Relaxed structures: Pnma BaBr2(001) on P63/mmc BaNiO3(10-10)

2 cells of BaBr2(001) on 3 of BaNiO3(10-10), with [010] along [0001]; the film is strained by +2.2% and −3.6% in the plane and +0.9% along its normal. The learned potential PET-MAD placed the film on the substrate, for up to three pairs of terminations. DFT then relaxed up to 6 Å on each side of the interface, with the rest of the substrate held and the rest of the film rigid, and the same atoms of each slab alone.

The interface (46 Ba, 32 Br, 30 Ni and 90 O atoms), relaxed in r2SCAN+rVV10:
198
Lattice="4.7635 0 0 0 16.8467 0 0 0 56" pbc="T T F"
O 3.574 0.001 6.593
Ba 3.57 2.812 6.602
O 3.574 5.616 6.593
Ba 3.57 8.428 6.602
O 3.574 11.232 6.593
Ba 3.57 14.043 6.602
O 1.194 1.274 7.323
O 1.194 4.341 7.324
O 1.194 6.89 7.323
O 1.194 9.957 7.324
O 1.194 12.506 7.323
O 1.194 15.572 7.324
Ni 0.009 0.002 8.004
Ni 2.378 0.001 8.005
Ni 0.009 5.617 8.004
Ni 2.378 5.617 8.005
Ni 0.009 11.233 8.004
Ni 2.378 11.232 8.005
O 3.577 1.259 8.736
O 3.576 4.358 8.735
O 3.577 6.875 8.736
O 3.576 9.973 8.735
O 3.577 12.49 8.736
O 3.576 15.589 8.735
O 1.195 0.002 9.473
O 1.195 5.618 9.473
O 1.195 11.233 9.473
Ba 1.188 2.808 9.713
Ba 1.188 8.423 9.713
Ba 1.188 14.039 9.713
Ba 3.573 0 11.309
Ba 3.573 5.616 11.309
Ba 3.573 11.231 11.309
O 3.573 2.808 11.488
O 3.573 8.423 11.488
O 3.573 14.039 11.488
O 1.191 1.559 12.209
O 1.191 4.057 12.209
O 1.191 7.175 12.209
O 1.191 9.672 12.209
O 1.191 12.79 12.209
O 1.191 15.288 12.209
Ni 0 2.808 12.93
Ni 2.382 2.808 12.93
Ni 0 8.423 12.93
Ni 2.382 8.423 12.93
Ni 0 14.039 12.93
Ni 2.382 14.039 12.93
O 3.573 1.559 13.651
O 3.573 4.057 13.651
O 3.573 7.175 13.651
O 3.573 9.672 13.651
O 3.573 12.79 13.651
O 3.573 15.288 13.651
O 1.191 2.808 14.372
O 1.191 8.423 14.372
O 1.191 14.039 14.372
Ba 1.191 0 14.551
Ba 1.191 5.616 14.551
Ba 1.191 11.231 14.551
Ba 3.573 2.808 16.172
Ba 3.573 8.423 16.172
Ba 3.573 14.039 16.172
O 3.573 0 16.352
O 3.573 5.616 16.352
O 3.573 11.231 16.352
O 1.191 1.249 17.072
O 1.191 4.367 17.072
O 1.191 6.864 17.072
O 1.191 9.982 17.072
O 1.191 12.48 17.072
O 1.191 15.598 17.072
Ni 0 0 17.794
Ni 2.382 0 17.794
Ni 0 5.616 17.794
Ni 2.382 5.616 17.794
Ni 0 11.231 17.794
Ni 2.382 11.231 17.794
O 3.573 1.249 18.515
O 3.573 4.367 18.515
O 3.573 6.864 18.515
O 3.573 9.982 18.515
O 3.573 12.48 18.515
O 3.573 15.598 18.515
O 1.191 0 19.235
O 1.191 5.616 19.235
O 1.191 11.231 19.235
Ba 1.191 2.808 19.415
Ba 1.191 8.423 19.415
Ba 1.191 14.039 19.415
Ba 3.573 0 21.036
Ba 3.573 5.616 21.036
Ba 3.573 11.231 21.036
O 3.573 2.808 21.215
O 3.573 8.423 21.215
O 3.573 14.039 21.215
O 1.191 1.559 21.936
O 1.191 4.057 21.936
O 1.191 7.175 21.936
O 1.191 9.672 21.936
O 1.191 12.79 21.936
O 1.191 15.288 21.936
Ni 0 2.808 22.657
Ni 2.382 2.808 22.657
Ni 0 8.423 22.657
Ni 2.382 8.423 22.657
Ni 0 14.039 22.657
Ni 2.382 14.039 22.657
O 3.573 1.559 23.378
O 3.573 4.057 23.378
O 3.573 7.175 23.378
O 3.573 9.672 23.378
O 3.573 12.79 23.378
O 3.573 15.288 23.378
O 1.191 2.808 24.099
O 1.191 8.423 24.099
O 1.191 14.039 24.099
Ba 1.194 11.217 24.239
Ba 1.21 0.001 24.299
Ba 1.193 5.632 24.334
Ba 3.624 14.018 25.847
Ba 3.556 8.411 25.877
O 3.553 11.206 25.923
Ba 3.589 2.842 25.963
O 3.646 0.034 26.183
O 3.769 5.632 26.227
O 1.162 9.942 26.688
O 1.174 12.467 26.669
O 1.266 15.6 26.848
O 1.262 1.233 26.94
O 1.373 6.897 26.934
O 1.377 4.41 26.957
Ni 2.368 11.202 27.372
Ni 4.735 11.214 27.376
Ni 0.074 16.806 27.615
Ni 2.453 16.811 27.614
Ni 0.183 5.667 27.684
Ni 2.569 5.669 27.678
O 3.548 12.46 28.038
O 3.553 9.961 28.061
O 3.644 15.519 28.249
O 3.648 1.172 28.397
O 3.753 4.413 28.408
O 3.755 6.912 28.409
O 1.17 11.217 28.774
Ba 1.378 13.745 29.012
O 1.397 5.71 29.096
Ba 1.047 8.69 29.072
O 1.261 16.741 29.08
Ba 1.182 2.857 29.164
Ba 3.597 16.294 30.749
Br 3.912 13.216 31.229
Ba 3.288 6.353 31.275
Br 3.272 9.683 31.402
Br 3.319 2.241 31.792
Br 0.903 4.537 31.869
Br 1.139 16.098 32.997
Br 0.897 7.688 33.228
Ba 0.716 10.882 33.797
Ba 0.942 2.308 34.078
Br 3.279 4.829 34.596
Br 3.156 13.149 34.63
Br 3.267 0.49 35.975
Br 3.267 8.914 35.975
Ba 0.888 6.557 36.443
Ba 0.888 14.98 36.443
Br 0.884 3.262 36.951
Br 0.884 11.685 36.951
Br 3.269 5.606 38.374
Br 3.269 14.029 38.374
Ba 3.267 2.309 38.879
Ba 3.267 10.732 38.879
Br 0.885 8.376 39.347
Br 0.885 16.8 39.347
Br 0.888 4.161 40.985
Br 0.888 12.584 40.985
Ba 3.268 6.516 41.455
Ba 3.268 14.939 41.455
Br 3.271 1.389 41.957
Br 3.271 9.812 41.957
Br 0.886 7.469 43.38
Br 0.886 15.892 43.38
Ba 0.888 2.341 43.888
Ba 0.888 10.764 43.888
Br 3.27 4.697 44.353
Br 3.27 13.12 44.353
Br 3.263 0.507 45.973
Br 3.263 8.931 45.973
Ba 0.877 6.591 46.604
Ba 0.877 15.015 46.604
Br 0.88 3.365 46.896
Br 0.88 11.788 46.896
Br 3.261 5.626 48.641
Br 3.261 14.049 48.641
Ba 3.261 2.325 48.663
Ba 3.261 10.748 48.663
Br 0.882 0.36 49.385
Br 0.882 8.784 49.385

The strained slab of Pnma BaBr2(001) alone (16 Ba and 32 Br atoms), relaxed in r2SCAN+rVV10:
48
Lattice="4.7635 0 0 0 16.8467 0 0 0 32" pbc="T T F"
Br 0.895 4.54 6.776
Br 0.898 12.971 6.769
Br 3.279 1.388 7.529
Ba 3.276 6.505 7.515
Br 3.278 9.81 7.532
Ba 3.28 14.93 7.511
Br 0.893 7.552 9.279
Br 0.9 15.97 9.28
Ba 0.887 2.355 9.564
Ba 0.909 10.78 9.567
Br 3.274 4.691 10.2
Br 3.283 13.113 10.194
Br 3.283 0.461 11.82
Br 3.283 8.884 11.82
Ba 0.904 6.528 12.288
Ba 0.904 14.951 12.288
Br 0.901 3.232 12.796
Br 0.901 11.656 12.796
Br 3.286 5.577 14.22
Br 3.286 14 14.22
Ba 3.283 2.28 14.724
Ba 3.283 10.703 14.724
Br 0.902 8.347 15.193
Br 0.902 16.771 15.193
Br 0.905 4.131 16.831
Br 0.905 12.555 16.831
Ba 3.284 6.487 17.3
Ba 3.284 14.91 17.3
Br 3.287 1.36 17.802
Br 3.287 9.783 17.802
Br 0.902 7.44 19.226
Br 0.902 15.863 19.226
Ba 0.905 2.312 19.733
Ba 0.905 10.735 19.733
Br 3.286 4.668 20.199
Br 3.286 13.091 20.199
Br 3.279 0.478 21.819
Br 3.279 8.901 21.819
Ba 0.893 6.562 22.45
Ba 0.893 14.986 22.45
Br 0.896 3.335 22.742
Br 0.896 11.759 22.742
Ba 3.277 2.296 24.509
Br 3.277 5.597 24.486
Ba 3.277 10.719 24.509
Br 3.277 14.02 24.486
Br 0.898 0.331 25.23
Br 0.898 8.755 25.23
